Relaxed structures from a DFT study of Co at the coincidence interface of Cu(001) with TiN(001)

They can include metastable forms and reference structures, such as a clean host or a free molecule. Learned potentials proposed many of the starting structures, and made any amorphous part.

A slab (CoCu104N36Ti36, net moment 2 μB), relaxed in r2SCAN with the first 31 atoms held:
177
Lattice="-7.5849 5.0566 0 -5.0566 -7.5849 0 0 0 35.75" pbc="T T F"
Ti -5.434 -5.484 12.796
N -3.381 -5.057 12.801
Ti -8.009 -3.838 12.8
Ti -3.754 -2.96 12.795
Ti -10.541 -2.147 12.797
Ti -6.322 -1.265 12.835
Ti -2.104 -0.383 12.797
N -0.001 -0.001 12.756
Ti -8.89 0.43 12.795
Ti -4.635 1.309 12.8
N -2.529 1.681 12.799
N -9.263 2.527 12.801
Ti -7.211 2.954 12.796
N -5.06 3.374 12.799
N -5.921 -3.395 12.881
N -8.451 -1.667 12.879
N -4.193 -0.863 12.879
N -6.724 0.865 12.881
Cu -6.232 -3.709 14.977
Cu -8.767 -1.352 14.977
Cu -3.877 -1.178 14.977
Cu -6.413 1.179 14.977
Cu -6.346 -6.317 15.24
Cu -1.272 -1.289 15.243
Cu -11.373 -1.241 15.243
Cu -6.299 3.787 15.24
Cu -8.835 -3.83 15.317
Cu -3.756 -3.778 15.316
Cu -8.888 1.248 15.316
Cu -3.809 1.3 15.317
Cu -6.322 -1.265 15.42
N -5.481 -5.481 6.498
N -8.009 -3.792 6.499
N -3.796 -2.951 6.499
N -10.538 -2.108 6.498
N -6.323 -1.266 6.51
N -2.108 -0.424 6.498
N -8.849 0.42 6.499
N -4.637 1.261 6.5
N -7.165 2.949 6.497
Ti -1.691 -2.53 6.649
Ti -10.955 -0.001 6.649
Ti -0.002 -0.001 6.64
Ti -2.531 1.688 6.649
Ti -5.058 3.367 6.649
Ti -5.899 -3.368 6.661
Ti -8.425 -1.689 6.661
Ti -4.22 -0.842 6.662
Ti -6.746 0.837 6.661
N -5.9 -3.369 8.628
N -1.689 -2.529 8.605
N -8.426 -1.688 8.629
N -4.219 -0.843 8.629
N -10.956 -0.002 8.605
N -0.002 -0.001 8.594
N -6.745 0.838 8.628
N -2.53 1.686 8.606
N -5.059 3.368 8.606
Ti -5.478 -5.475 8.655
Ti -8.005 -3.792 8.66
Ti -3.796 -2.948 8.66
Ti -10.532 -2.11 8.656
Ti -6.323 -1.266 8.674
Ti -2.114 -0.421 8.656
Ti -8.85 0.417 8.66
Ti -4.64 1.262 8.66
Ti -7.167 2.944 8.655
Ti -5.904 -3.371 10.73
Ti -1.688 -2.526 10.706
Ti -8.428 -1.686 10.731
Ti -4.217 -0.844 10.731
Ti -10.957 -0.005 10.706
Ti -0.002 -0.001 10.709
Ti -6.742 0.841 10.73
Ti -2.529 1.685 10.707
Ti -5.06 3.369 10.707
N -5.477 -5.478 10.764
N -8.006 -3.791 10.775
N -3.797 -2.949 10.773
N -10.535 -2.111 10.765
N -6.323 -1.265 10.804
N -2.111 -0.42 10.765
N -8.849 0.419 10.773
N -4.639 1.261 10.776
N -7.169 2.947 10.764
Cu -7.554 -5.036 17
Cu -5.082 -5.043 16.962
Cu -7.584 -2.554 16.998
Cu -10.1 -2.507 16.962
Cu -5.034 -2.527 16.999
Cu -2.552 -2.498 17.001
Cu -10.094 -0.032 17.002
Cu -7.612 -0.004 16.998
Cu -5.062 0.024 17.002
Cu -2.545 -0.024 16.963
Cu -0.003 -0.002 16.988
Cu -7.564 2.513 16.961
Cu -5.091 2.505 17.001
Cu -6.325 -6.327 18.77
Cu -8.862 -3.797 18.777
Cu -6.314 -3.789 18.788
Cu -3.791 -3.806 18.776
Cu -11.385 -1.263 18.768
Cu -8.847 -1.276 18.787
Cu -6.324 -1.267 18.783
Cu -3.798 -1.255 18.79
Cu -1.261 -1.27 18.771
Cu -8.855 1.276 18.777
Cu -6.335 1.259 18.79
Cu -3.782 1.268 18.779
Cu -6.32 3.797 18.77
Cu -7.584 -5.055 20.573
Cu -5.06 -5.065 20.569
Cu -10.123 -2.525 20.569
Cu -7.59 -2.536 20.576
Cu -5.052 -2.533 20.572
Cu -2.534 -2.53 20.573
Cu -10.114 -0.005 20.569
Cu -7.596 -0.002 20.572
Cu -5.059 0.005 20.57
Cu -2.523 -0.004 20.569
Cu -0.001 0 20.568
Cu -7.584 2.534 20.573
Cu -5.062 2.527 20.569
Cu -6.325 -1.265 22.345
Cu -6.321 -6.323 22.363
Cu -8.857 -3.794 22.354
Cu -6.32 -3.795 22.358
Cu -3.794 -3.801 22.36
Cu -11.381 -1.265 22.364
Cu -8.855 -1.269 22.365
Cu -3.796 -1.264 22.355
Cu -1.265 -1.265 22.356
Cu -8.854 1.264 22.354
Cu -6.325 1.263 22.355
Cu -3.791 1.263 22.351
Cu -6.323 3.795 22.363
Cu -7.592 -5.054 24.144
Cu -7.584 -2.533 24.144
Cu -5.059 -2.528 24.141
Cu -2.53 -2.527 24.144
Cu -7.588 -0.003 24.141
Cu -5.061 -0.002 24.143
Cu -2.532 -0.002 24.143
Cu -7.591 2.523 24.145
Cu -5.059 2.524 24.142
Cu -5.062 -5.057 24.156
Cu -10.115 -2.532 24.156
Cu -10.113 0 24.155
Cu -0.005 -0.003 24.156
Cu -6.327 -6.322 25.942
Cu -8.856 -3.788 25.948
Cu -6.321 -3.8 25.948
Cu -3.796 -3.794 25.944
Cu -11.381 -1.265 25.94
Cu -8.85 -1.267 25.944
Cu -6.321 -1.267 25.936
Cu -3.796 -1.262 25.936
Cu -1.261 -1.264 25.947
Cu -8.859 1.259 25.948
Cu -6.326 1.258 25.936
Cu -3.798 1.263 25.935
Cu -6.323 3.789 25.943
Cu -7.61 -5.061 27.678
Cu -5.092 -5.039 27.707
Cu -10.087 -2.55 27.708
Cu -7.567 -2.528 27.679
Cu -5.054 -2.526 27.68
Cu -2.534 -2.51 27.679
Cu -10.098 0.028 27.707
Cu -7.584 -0.006 27.682
Co -5.06 -0.003 27.702
Cu -2.536 0.002 27.682
Cu -0.023 -0.033 27.705
Cu -7.586 2.506 27.68
Cu -5.065 2.52 27.679
Cu -11.384 -1.267 29.243

A slab (CoCu105N36Ti36, net moment 2.3 μB), relaxed in r2SCAN with the first 31 atoms held:
178
Lattice="-7.5849 5.0566 0 -5.0566 -7.5849 0 0 0 35.75" pbc="T T F"
Ti -5.434 -5.484 12.796
N -3.381 -5.057 12.801
Ti -8.009 -3.838 12.8
Ti -3.754 -2.96 12.795
Ti -10.541 -2.147 12.797
Ti -6.322 -1.265 12.835
Ti -2.104 -0.383 12.797
N -0.001 -0.001 12.756
Ti -8.89 0.43 12.795
Ti -4.635 1.309 12.8
N -2.529 1.681 12.799
N -9.263 2.527 12.801
Ti -7.211 2.954 12.796
N -5.06 3.374 12.799
N -5.921 -3.395 12.881
N -8.451 -1.667 12.879
N -4.193 -0.863 12.879
N -6.724 0.865 12.881
Cu -6.232 -3.709 14.977
Cu -8.767 -1.352 14.977
Cu -3.877 -1.178 14.977
Cu -6.413 1.179 14.977
Cu -6.346 -6.317 15.24
Cu -1.272 -1.289 15.243
Cu -11.373 -1.241 15.243
Cu -6.299 3.787 15.24
Cu -8.835 -3.83 15.317
Cu -3.756 -3.778 15.316
Cu -8.888 1.248 15.316
Cu -3.809 1.3 15.317
Cu -6.322 -1.265 15.42
Co -7.037 2.858 4.733
N -5.481 -5.477 6.499
N -8.008 -3.792 6.499
N -3.799 -2.951 6.5
N -10.527 -2.089 6.518
N -6.323 -1.264 6.51
N -2.119 -0.416 6.511
N -8.862 0.404 6.519
N -4.611 1.245 6.527
Ti -5.068 -7.525 6.609
Ti -10.055 -4.204 6.598
Ti -1.752 -2.543 6.618
Ti -6.74 0.784 6.609
N -7.176 2.956 6.553
Ti -5.898 -3.369 6.66
Ti -8.434 -1.681 6.662
Ti -4.214 -0.831 6.663
Ti -10.944 -0.008 6.653
Ti -2.537 1.676 6.651
N -5.059 -7.581 8.588
N -5.901 -3.368 8.628
N -1.693 -2.529 8.599
N -8.427 -1.687 8.63
N -4.218 -0.84 8.63
N -10.954 -0.003 8.608
N -6.745 0.836 8.616
N -2.531 1.684 8.608
Ti -7.164 2.946 8.606
N -5.055 3.37 8.595
Ti -5.477 -5.473 8.66
Ti -8.007 -3.793 8.662
Ti -3.798 -2.949 8.665
Ti -10.54 -2.128 8.656
Ti -6.322 -1.264 8.677
Ti -2.1 -0.429 8.659
Ti -8.836 0.432 8.661
Ti -4.66 1.275 8.654
Ti -5.903 -3.37 10.727
Ti -1.689 -2.526 10.709
Ti -8.428 -1.685 10.732
Ti -4.218 -0.844 10.732
Ti -10.957 -0.005 10.71
Ti -0.002 -0.002 10.712
Ti -6.742 0.841 10.738
Ti -2.528 1.685 10.709
Ti -5.06 3.37 10.713
N -5.476 -5.48 10.763
N -8.008 -3.791 10.774
N -3.795 -2.949 10.773
N -10.534 -2.11 10.764
N -6.324 -1.263 10.802
N -2.111 -0.419 10.765
N -8.849 0.419 10.773
N -4.639 1.261 10.774
N -7.169 2.947 10.752
Cu -7.554 -5.035 16.999
Cu -5.082 -5.043 16.962
Cu -7.584 -2.554 16.998
Cu -10.1 -2.506 16.962
Cu -5.034 -2.526 16.999
Cu -2.552 -2.497 17.001
Cu -10.094 -0.032 17.002
Cu -7.612 -0.004 16.998
Cu -5.062 0.024 17.001
Cu -2.545 -0.024 16.963
Cu -0.002 -0.001 16.988
Cu -7.563 2.513 16.961
Cu -5.091 2.505 17.001
Cu -6.325 -6.327 18.77
Cu -8.862 -3.797 18.777
Cu -6.313 -3.789 18.788
Cu -3.792 -3.805 18.777
Cu -11.385 -1.262 18.768
Cu -8.847 -1.276 18.787
Cu -6.324 -1.266 18.783
Cu -3.798 -1.255 18.79
Cu -1.26 -1.269 18.772
Cu -8.855 1.277 18.778
Cu -6.335 1.259 18.79
Cu -3.782 1.268 18.779
Cu -6.32 3.798 18.771
Cu -7.583 -5.054 20.573
Cu -5.06 -5.064 20.569
Cu -10.123 -2.525 20.569
Cu -7.59 -2.535 20.576
Cu -5.053 -2.533 20.573
Cu -2.534 -2.529 20.573
Cu -10.114 -0.004 20.569
Cu -7.597 -0.001 20.573
Cu -5.059 0.005 20.57
Cu -2.522 -0.003 20.57
Cu -0.001 0.001 20.569
Cu -7.585 2.535 20.573
Cu -5.061 2.528 20.57
Cu -6.325 -1.265 22.345
Cu -6.321 -6.322 22.364
Cu -8.857 -3.792 22.355
Cu -6.32 -3.794 22.359
Cu -3.794 -3.8 22.361
Cu -11.381 -1.264 22.364
Cu -8.855 -1.268 22.365
Cu -3.796 -1.264 22.355
Cu -1.264 -1.264 22.357
Cu -8.855 1.265 22.355
Cu -6.325 1.265 22.355
Cu -3.79 1.264 22.351
Cu -6.323 3.796 22.363
Cu -7.592 -5.054 24.145
Cu -7.583 -2.531 24.145
Cu -5.059 -2.525 24.142
Cu -2.531 -2.526 24.146
Cu -7.586 -0.002 24.142
Cu -5.061 0 24.141
Cu -2.533 -0.001 24.144
Cu -7.59 2.524 24.147
Cu -5.06 2.523 24.143
Cu -5.061 -5.056 24.156
Cu -10.115 -2.531 24.156
Cu -10.113 0.001 24.155
Cu -0.005 -0.002 24.156
Cu -6.326 -6.32 25.942
Cu -8.858 -3.789 25.946
Cu -6.319 -3.796 25.946
Cu -3.795 -3.792 25.943
Cu -11.381 -1.264 25.939
Cu -8.85 -1.267 25.943
Cu -6.322 -1.266 25.939
Cu -3.796 -1.262 25.939
Cu -1.263 -1.261 25.945
Cu -8.857 1.259 25.946
Cu -6.326 1.26 25.939
Cu -3.797 1.264 25.938
Cu -6.324 3.79 25.943
Cu -7.602 -5.055 27.676
Cu -5.088 -5.032 27.706
Cu -10.091 -2.553 27.707
Cu -7.574 -2.532 27.676
Cu -5.055 -2.518 27.676
Cu -2.53 -2.515 27.676
Cu -10.093 0.026 27.707
Cu -7.578 -0.005 27.676
Cu -5.06 0 27.674
Cu -2.542 0.003 27.677
Cu -0.028 -0.027 27.704
Cu -7.591 2.514 27.677
Cu -5.065 2.516 27.674
Cu -11.385 -1.265 29.242

A slab (CoCu104N36Ti36, net moment 2.3 μB), relaxed in r2SCAN with the first 31 atoms held:
177
Lattice="-7.5849 5.0566 0 -5.0566 -7.5849 0 0 0 35.75" pbc="T T F"
Ti -5.434 -5.484 12.796
N -3.381 -5.057 12.801
Ti -8.009 -3.838 12.8
Ti -3.754 -2.96 12.795
Ti -10.541 -2.147 12.797
Ti -6.322 -1.265 12.835
Ti -2.104 -0.383 12.797
N -0.001 -0.001 12.756
Ti -8.89 0.43 12.795
Ti -4.635 1.309 12.8
N -2.529 1.681 12.799
N -9.263 2.527 12.801
Ti -7.211 2.954 12.796
N -5.06 3.374 12.799
N -5.921 -3.395 12.881
N -8.451 -1.667 12.879
N -4.193 -0.863 12.879
N -6.724 0.865 12.881
Cu -6.232 -3.709 14.977
Cu -8.767 -1.352 14.977
Cu -3.877 -1.178 14.977
Cu -6.413 1.179 14.977
Cu -6.346 -6.317 15.24
Cu -1.272 -1.289 15.243
Cu -11.373 -1.241 15.243
Cu -6.299 3.787 15.24
Cu -8.835 -3.83 15.317
Cu -3.756 -3.778 15.316
Cu -8.888 1.248 15.316
Cu -3.809 1.3 15.317
Cu -6.322 -1.265 15.42
Co -3.883 -3.062 4.737
N -5.498 -5.505 6.524
N -8.008 -3.791 6.499
N -10.538 -2.106 6.498
N -6.339 -1.253 6.53
N -2.1 -0.412 6.512
N -8.832 0.41 6.518
N -4.638 1.265 6.501
N -7.163 2.951 6.499
Ti -5.96 -3.374 6.609
N -3.788 -2.941 6.558
Ti -4.238 -0.784 6.628
Ti -10.938 -0.054 6.599
Ti -0.014 0.007 6.643
Ti -9.213 2.534 6.617
Ti -5.06 3.365 6.648
Ti -8.419 -1.677 6.662
Ti -6.753 0.827 6.666
Ti -2.522 1.68 6.651
Ti -5.465 -5.454 8.649
N -5.905 -3.369 8.616
Ti -3.797 -2.951 8.612
N -1.685 -2.527 8.598
N -8.426 -1.687 8.63
N -4.22 -0.84 8.621
N -10.955 -0.006 8.595
N -0.003 0 8.595
N -6.747 0.837 8.632
N -2.528 1.685 8.607
N -5.059 3.37 8.606
Ti -8.004 -3.793 8.662
Ti -10.533 -2.107 8.658
Ti -6.31 -1.277 8.676
Ti -2.123 -0.433 8.659
Ti -8.867 0.426 8.661
Ti -4.641 1.264 8.665
Ti -7.165 2.944 8.66
Ti -5.903 -3.371 10.739
Ti -1.689 -2.526 10.71
Ti -8.428 -1.685 10.732
Ti -4.217 -0.845 10.736
Ti -10.956 -0.005 10.712
Ti -0.004 0.001 10.711
Ti -6.742 0.84 10.733
Ti -2.529 1.684 10.709
Ti -5.06 3.37 10.705
N -5.477 -5.478 10.761
N -8.004 -3.79 10.774
N -3.797 -2.948 10.762
N -10.535 -2.108 10.764
N -6.322 -1.265 10.803
N -2.11 -0.419 10.765
N -8.848 0.419 10.773
N -4.639 1.26 10.775
N -7.171 2.948 10.764
Cu -7.554 -5.035 17
Cu -5.081 -5.043 16.962
Cu -7.584 -2.554 16.998
Cu -10.1 -2.506 16.962
Cu -5.033 -2.527 16.999
Cu -2.552 -2.497 17.001
Cu -10.094 -0.032 17.003
Cu -7.612 -0.004 16.998
Cu -5.061 0.024 17.002
Cu -2.545 -0.024 16.963
Cu -0.003 -0.002 16.989
Cu -7.564 2.513 16.961
Cu -5.091 2.506 17.001
Cu -6.325 -6.327 18.771
Cu -8.862 -3.797 18.778
Cu -6.313 -3.79 18.789
Cu -3.791 -3.805 18.778
Cu -11.386 -1.263 18.768
Cu -8.847 -1.277 18.787
Cu -6.323 -1.266 18.783
Cu -3.798 -1.255 18.792
Cu -1.261 -1.268 18.772
Cu -8.855 1.277 18.777
Cu -6.335 1.26 18.79
Cu -3.781 1.269 18.779
Cu -6.32 3.798 18.772
Cu -7.583 -5.054 20.574
Cu -5.06 -5.065 20.57
Cu -10.122 -2.525 20.569
Cu -7.589 -2.535 20.574
Cu -5.053 -2.533 20.573
Cu -2.533 -2.53 20.573
Cu -10.113 -0.006 20.567
Cu -7.596 -0.001 20.571
Cu -5.059 0.007 20.568
Cu -2.522 -0.003 20.572
Cu -0.001 0 20.57
Cu -7.585 2.534 20.572
Cu -5.061 2.528 20.571
Cu -6.325 -1.262 22.344
Cu -6.321 -6.322 22.367
Cu -8.855 -3.79 22.355
Cu -6.318 -3.793 22.361
Cu -3.791 -3.802 22.36
Cu -11.379 -1.265 22.366
Cu -8.852 -1.269 22.364
Cu -3.799 -1.262 22.353
Cu -1.265 -1.266 22.359
Cu -8.854 1.262 22.355
Cu -6.327 1.264 22.354
Cu -3.792 1.264 22.352
Cu -6.324 3.794 22.364
Cu -7.592 -5.049 24.146
Cu -7.58 -2.522 24.146
Cu -5.06 -2.523 24.141
Cu -2.531 -2.527 24.142
Cu -5.07 0.002 24.142
Cu -2.537 -0.001 24.144
Cu -7.591 2.514 24.146
Cu -5.061 2.523 24.141
Cu -5.058 -5.055 24.155
Cu -10.112 -2.531 24.155
Cu -10.103 -0.003 24.154
Cu -7.585 -0.003 24.154
Cu -0.004 -0.006 24.156
Cu -6.326 -6.32 25.931
Cu -8.854 -3.777 25.936
Cu -6.313 -3.79 25.94
Cu -3.784 -3.796 25.931
Cu -11.374 -1.27 25.93
Cu -3.807 -1.26 25.93
Cu -1.269 -1.269 25.936
Cu -3.804 1.269 25.93
Cu -6.326 3.779 25.932
Cu -8.828 -1.247 25.964
Cu -6.342 -1.245 25.963
Cu -8.836 1.238 25.962
Cu -6.346 1.24 25.961
Cu -7.599 -5.063 27.667
Cu -5.092 -5.038 27.701
Cu -10.094 -2.551 27.689
Cu -7.574 -2.559 27.656
Cu -5.05 -2.522 27.658
Cu -2.529 -2.516 27.656
Cu -10.12 0.025 27.676
Cu -5.037 0.001 27.652
Cu -2.537 0.004 27.668
Cu -0.033 -0.023 27.692
Cu -7.589 2.535 27.653
Cu -5.061 2.52 27.656
Cu -11.382 -1.272 29.233

A slab (CoCu104N36Ti36, net moment 2.1 μB), relaxed in r2SCAN with the first 31 atoms held:
177
Lattice="-7.5849 5.0566 0 -5.0566 -7.5849 0 0 0 35.75" pbc="T T F"
Ti -5.434 -5.484 12.796
N -3.381 -5.057 12.801
Ti -8.009 -3.838 12.8
Ti -3.754 -2.96 12.795
Ti -10.541 -2.147 12.797
Ti -6.322 -1.265 12.835
Ti -2.104 -0.383 12.797
N -0.001 -0.001 12.756
Ti -8.89 0.43 12.795
Ti -4.635 1.309 12.8
N -2.529 1.681 12.799
N -9.263 2.527 12.801
Ti -7.211 2.954 12.796
N -5.06 3.374 12.799
N -5.921 -3.395 12.881
N -8.451 -1.667 12.879
N -4.193 -0.863 12.879
N -6.724 0.865 12.881
Cu -6.232 -3.709 14.977
Cu -8.767 -1.352 14.977
Cu -3.877 -1.178 14.977
Cu -6.413 1.179 14.977
Cu -6.346 -6.317 15.24
Cu -1.272 -1.289 15.243
Cu -11.373 -1.241 15.243
Cu -6.299 3.787 15.24
Cu -8.835 -3.83 15.317
Cu -3.756 -3.778 15.316
Cu -8.888 1.248 15.316
Cu -3.809 1.3 15.317
Cu -6.322 -1.265 15.42
N -5.481 -5.481 6.497
N -8.009 -3.793 6.499
N -3.796 -2.952 6.499
N -10.538 -2.109 6.498
N -6.323 -1.267 6.51
N -2.108 -0.425 6.498
N -8.85 0.419 6.499
N -4.637 1.26 6.5
N -7.165 2.948 6.497
Ti -1.691 -2.531 6.649
Ti -10.955 -0.002 6.648
Ti -0.002 -0.002 6.64
Ti -2.531 1.687 6.649
Ti -5.058 3.366 6.649
Ti -5.899 -3.369 6.661
Ti -8.425 -1.69 6.661
Ti -4.22 -0.843 6.661
Ti -6.746 0.837 6.661
N -5.9 -3.37 8.628
N -1.689 -2.53 8.605
N -8.426 -1.689 8.629
N -4.219 -0.844 8.629
N -10.956 -0.003 8.605
N -0.002 -0.002 8.594
N -6.745 0.838 8.628
N -2.53 1.685 8.606
N -5.059 3.368 8.606
Ti -5.478 -5.476 8.655
Ti -8.005 -3.793 8.66
Ti -3.796 -2.949 8.66
Ti -10.532 -2.111 8.656
Ti -6.323 -1.266 8.674
Ti -2.114 -0.422 8.656
Ti -8.85 0.416 8.66
Ti -4.64 1.261 8.66
Ti -7.167 2.943 8.655
Ti -5.904 -3.372 10.73
Ti -1.688 -2.527 10.706
Ti -8.428 -1.686 10.731
Ti -4.217 -0.845 10.731
Ti -10.957 -0.005 10.706
Ti -0.002 -0.001 10.709
Ti -6.742 0.84 10.73
Ti -2.529 1.685 10.707
Ti -5.06 3.369 10.707
N -5.477 -5.479 10.764
N -8.006 -3.792 10.775
N -3.797 -2.95 10.773
N -10.535 -2.111 10.765
N -6.323 -1.266 10.804
N -2.111 -0.42 10.765
N -8.849 0.418 10.773
N -4.639 1.261 10.776
N -7.169 2.947 10.764
Cu -7.554 -5.035 17
Cu -5.082 -5.043 16.962
Cu -7.584 -2.554 16.998
Cu -10.1 -2.506 16.962
Cu -5.033 -2.526 16.999
Cu -2.552 -2.497 17.001
Cu -10.094 -0.032 17.002
Cu -7.612 -0.004 16.998
Cu -5.062 0.024 17.001
Cu -2.546 -0.024 16.963
Cu -0.003 -0.001 16.988
Cu -7.564 2.513 16.961
Cu -5.091 2.505 17.001
Cu -6.325 -6.327 18.77
Cu -8.862 -3.797 18.777
Cu -6.313 -3.789 18.788
Cu -3.791 -3.806 18.776
Cu -11.385 -1.262 18.768
Cu -8.847 -1.276 18.787
Cu -6.324 -1.266 18.783
Cu -3.798 -1.255 18.79
Cu -1.26 -1.269 18.771
Cu -8.855 1.276 18.778
Cu -6.335 1.259 18.79
Cu -3.782 1.268 18.779
Cu -6.32 3.798 18.77
Cu -7.583 -5.055 20.573
Cu -5.06 -5.065 20.569
Cu -10.123 -2.524 20.569
Cu -7.59 -2.535 20.575
Cu -5.053 -2.533 20.573
Cu -2.534 -2.53 20.572
Cu -10.114 -0.005 20.569
Cu -7.597 -0.001 20.573
Cu -5.059 0.005 20.569
Cu -2.522 -0.003 20.57
Cu -0.001 0.001 20.569
Cu -7.584 2.535 20.572
Cu -5.061 2.528 20.57
Cu -6.325 -1.265 22.344
Cu -3.791 1.263 22.35
Cu -6.32 -6.322 22.364
Cu -8.857 -3.793 22.354
Cu -6.32 -3.795 22.358
Cu -3.794 -3.801 22.361
Cu -11.381 -1.264 22.366
Cu -8.856 -1.268 22.365
Cu -3.796 -1.264 22.354
Cu -1.264 -1.265 22.357
Cu -8.854 1.265 22.354
Cu -6.325 1.264 22.354
Cu -6.323 3.796 22.364
Cu -7.592 -5.055 24.144
Cu -7.583 -2.531 24.143
Cu -5.059 -2.525 24.142
Cu -2.532 -2.526 24.144
Cu -7.585 -0.002 24.142
Cu -5.061 -0.001 24.141
Cu -2.534 -0.001 24.143
Cu -7.589 2.524 24.145
Cu -5.059 2.522 24.142
Cu -5.061 -5.055 24.156
Cu -10.115 -2.532 24.156
Cu -10.112 0 24.155
Cu -0.005 -0.002 24.157
Cu -6.327 -6.319 25.941
Cu -8.856 -3.792 25.943
Cu -6.321 -3.794 25.943
Cu -3.794 -3.792 25.942
Cu -11.381 -1.265 25.941
Cu -8.849 -1.269 25.942
Cu -6.322 -1.266 25.94
Cu -3.796 -1.263 25.94
Cu -1.266 -1.263 25.942
Cu -8.854 1.26 25.943
Cu -6.326 1.26 25.94
Cu -3.796 1.263 25.939
Cu -6.325 3.788 25.941
Cu -7.603 -5.054 27.677
Cu -5.092 -5.03 27.704
Cu -10.086 -2.558 27.703
Cu -7.574 -2.534 27.678
Cu -5.054 -2.52 27.677
Cu -2.528 -2.516 27.678
Cu -10.09 0.029 27.702
Cu -7.579 -0.006 27.677
Cu -5.06 -0.001 27.674
Cu -2.541 0.003 27.678
Cu -0.031 -0.033 27.701
Cu -7.592 2.513 27.679
Cu -5.066 2.516 27.676
Co -11.383 -1.267 29.263
